Relaxed surfaces of TaNiP (Pnma)

Miller indices refer to the conventional cell with roughly a = 6.1 Å, b = 3.6 Å, c = 7.0 Å. A slab's termination, or an adsorbate's site, needn't be the most stable one. Unless it was free, the lattice is the bulk crystal's, which may come from another functional.

A (210) slab (16 Ni, 16 P and 16 Ta atoms), relaxed in RPBE:
48
Lattice="7.1746 0 0 0 9.4672 0 0 0 23.3766" pbc="T T F"
P 6.267 2.399 7.402
P 4.495 7.133 7.402
Ta 4.926 4.587 7.949
Ta 5.836 9.321 7.949
Ni 4.008 1.898 8.107
Ni 6.754 6.632 8.107
Ni 0.49 4.101 8.294
Ni 3.098 8.835 8.294
P 2.674 3.617 8.614
P 0.913 8.35 8.614
Ta 1.195 1.442 8.723
Ta 2.393 6.176 8.723
P 4.409 0.44 9.821
P 6.353 5.174 9.821
Ta 5.973 2.559 10.035
Ta 4.789 7.292 10.035
Ni 4.01 4.598 10.445
Ni 6.752 9.332 10.445
Ni 3.105 2.122 10.659
Ni 0.482 6.856 10.659
Ta 1.207 4.146 10.976
Ta 2.38 8.88 10.976
P 0.913 1.572 11.235
P 2.675 6.305 11.235
P 4.5 3.162 12.142
P 6.262 7.895 12.142
Ta 4.795 0.588 12.401
Ta 5.967 5.321 12.401
Ni 6.692 2.612 12.718
Ni 4.07 7.345 12.718
Ni 0.422 0.135 12.932
Ni 3.165 4.869 12.932
Ta 2.386 2.175 13.342
Ta 1.201 6.908 13.342
P 0.822 4.294 13.556
P 2.766 9.027 13.556
Ta 4.782 3.291 14.654
Ta 5.98 8.025 14.654
P 6.261 1.117 14.763
P 4.501 5.85 14.763
Ni 4.077 0.632 15.083
Ni 6.685 5.366 15.083
Ni 0.421 2.836 15.27
Ni 3.166 7.569 15.27
Ta 1.339 0.147 15.427
Ta 2.248 4.88 15.427
P 2.68 2.334 15.974
P 0.908 7.068 15.974

A (210) slab with H added as an adsorbate (1 H, 16 Ni, 16 P and 16 Ta atoms), relaxed in RPBE with the first 28 atoms held:
49
Lattice="7.1746 0 0 0 9.4672 0 0 0 23.3766" pbc="T T F"
P 6.267 2.399 6.152
P 4.495 7.133 6.152
Ta 4.926 4.587 6.699
Ta 5.836 9.321 6.699
Ni 4.008 1.898 6.857
Ni 6.754 6.632 6.857
Ni 0.49 4.101 7.044
Ni 3.098 8.835 7.044
P 2.674 3.617 7.364
P 0.913 8.35 7.364
Ta 1.195 1.442 7.473
Ta 2.393 6.176 7.473
P 4.409 0.44 8.571
P 6.353 5.174 8.571
Ta 5.973 2.559 8.785
Ta 4.789 7.292 8.785
Ni 4.01 4.598 9.195
Ni 6.752 9.332 9.195
Ni 3.105 2.122 9.409
Ni 0.482 6.856 9.409
Ta 1.207 4.146 9.726
Ta 2.38 8.88 9.726
P 0.913 1.572 9.985
P 2.675 6.305 9.985
P 4.5 3.162 10.892
P 6.262 7.895 10.892
Ta 4.795 0.588 11.151
Ta 5.967 5.321 11.151
Ni 6.688 2.621 11.482
Ni 4.072 7.345 11.466
Ni 0.427 0.135 11.676
Ni 3.157 4.861 11.673
Ta 2.366 2.172 12.098
Ta 1.194 6.907 12.1
P 0.849 4.303 12.289
P 2.767 9.027 12.303
Ta 4.765 3.315 13.409
Ta 6 8.019 13.404
P 6.274 1.115 13.464
P 4.497 5.893 13.457
Ni 4.09 0.645 13.819
Ni 6.678 5.344 13.87
Ni 3.159 7.584 14.028
Ni 0.387 2.862 14.071
Ta 1.343 0.159 14.172
Ta 2.299 4.884 14.169
P 2.668 2.332 14.732
H 6.361 3.874 14.731
P 0.926 7.073 14.731

A (210) slab with H added as an adsorbate (1 H, 16 Ni, 16 P and 16 Ta atoms), relaxed in RPBE with the first 28 atoms held:
49
Lattice="7.1746 0 0 0 9.4672 0 0 0 23.3766" pbc="T T F"
P 6.267 2.399 6.152
P 4.495 7.133 6.152
Ta 4.926 4.587 6.699
Ta 5.836 9.321 6.699
Ni 4.008 1.898 6.857
Ni 6.754 6.632 6.857
Ni 0.49 4.101 7.044
Ni 3.098 8.835 7.044
P 2.674 3.617 7.364
P 0.913 8.35 7.364
Ta 1.195 1.442 7.473
Ta 2.393 6.176 7.473
P 4.409 0.44 8.571
P 6.353 5.174 8.571
Ta 5.973 2.559 8.785
Ta 4.789 7.292 8.785
Ni 4.01 4.598 9.195
Ni 6.752 9.332 9.195
Ni 3.105 2.122 9.409
Ni 0.482 6.856 9.409
Ta 1.207 4.146 9.726
Ta 2.38 8.88 9.726
P 0.913 1.572 9.985
P 2.675 6.305 9.985
P 4.5 3.162 10.892
P 6.262 7.895 10.892
Ta 4.795 0.588 11.151
Ta 5.967 5.321 11.151
Ni 6.699 2.621 11.466
Ni 4.064 7.337 11.456
Ni 0.423 0.131 11.685
Ni 3.147 4.867 11.724
Ta 2.391 2.165 12.088
Ta 1.196 6.903 12.082
P 0.85 4.31 12.301
P 2.77 9.019 12.303
Ta 4.797 3.271 13.407
Ta 5.972 8.01 13.395
P 6.286 1.107 13.513
P 4.522 5.818 13.536
Ni 4.098 0.624 13.818
Ni 6.735 5.352 13.83
Ni 0.466 2.849 13.985
Ni 3.166 7.549 13.983
Ta 1.351 0.135 14.182
Ta 2.302 4.845 14.359
P 2.7 2.28 14.722
P 0.892 7.091 14.712
H 2.759 5.16 16.067

A (210) slab with S added as an adsorbate (16 Ni, 16 P, 1 S and 16 Ta atoms), relaxed in RPBE with the first 28 atoms held:
49
Lattice="7.1746 0 0 0 9.4672 0 0 0 23.3766" pbc="T T F"
P 6.267 2.399 6.152
P 4.495 7.133 6.152
Ta 4.926 4.587 6.699
Ta 5.836 9.321 6.699
Ni 4.008 1.898 6.857
Ni 6.754 6.632 6.857
Ni 0.49 4.101 7.044
Ni 3.098 8.835 7.044
P 2.674 3.617 7.364
P 0.913 8.35 7.364
Ta 1.195 1.442 7.473
Ta 2.393 6.176 7.473
P 4.409 0.44 8.571
P 6.353 5.174 8.571
Ta 5.973 2.559 8.785
Ta 4.789 7.292 8.785
Ni 4.01 4.598 9.195
Ni 6.752 9.332 9.195
Ni 3.105 2.122 9.409
Ni 0.482 6.856 9.409
Ta 1.207 4.146 9.726
Ta 2.38 8.88 9.726
P 0.913 1.572 9.985
P 2.675 6.305 9.985
P 4.5 3.162 10.892
P 6.262 7.895 10.892
Ta 4.795 0.588 11.151
Ta 5.967 5.321 11.151
Ni 6.673 2.631 11.516
Ni 4.068 7.35 11.458
Ni 0.438 0.138 11.66
Ni 3.168 4.847 11.674
Ta 2.372 2.177 12.092
Ta 1.206 6.903 12.109
P 0.847 4.307 12.3
P 2.774 9.04 12.296
P 6.301 1.108 13.41
P 4.455 5.926 13.385
Ta 5.986 8.056 13.394
Ta 4.837 3.349 13.538
Ni 4.113 0.657 13.818
Ni 6.655 5.484 13.881
Ni 3.182 7.621 14.028
Ni 0.468 2.799 14.123
Ta 1.364 0.16 14.162
Ta 2.276 4.893 14.172
P 2.723 2.33 14.725
P 0.96 7.119 14.742
S 6.208 3.907 15.462
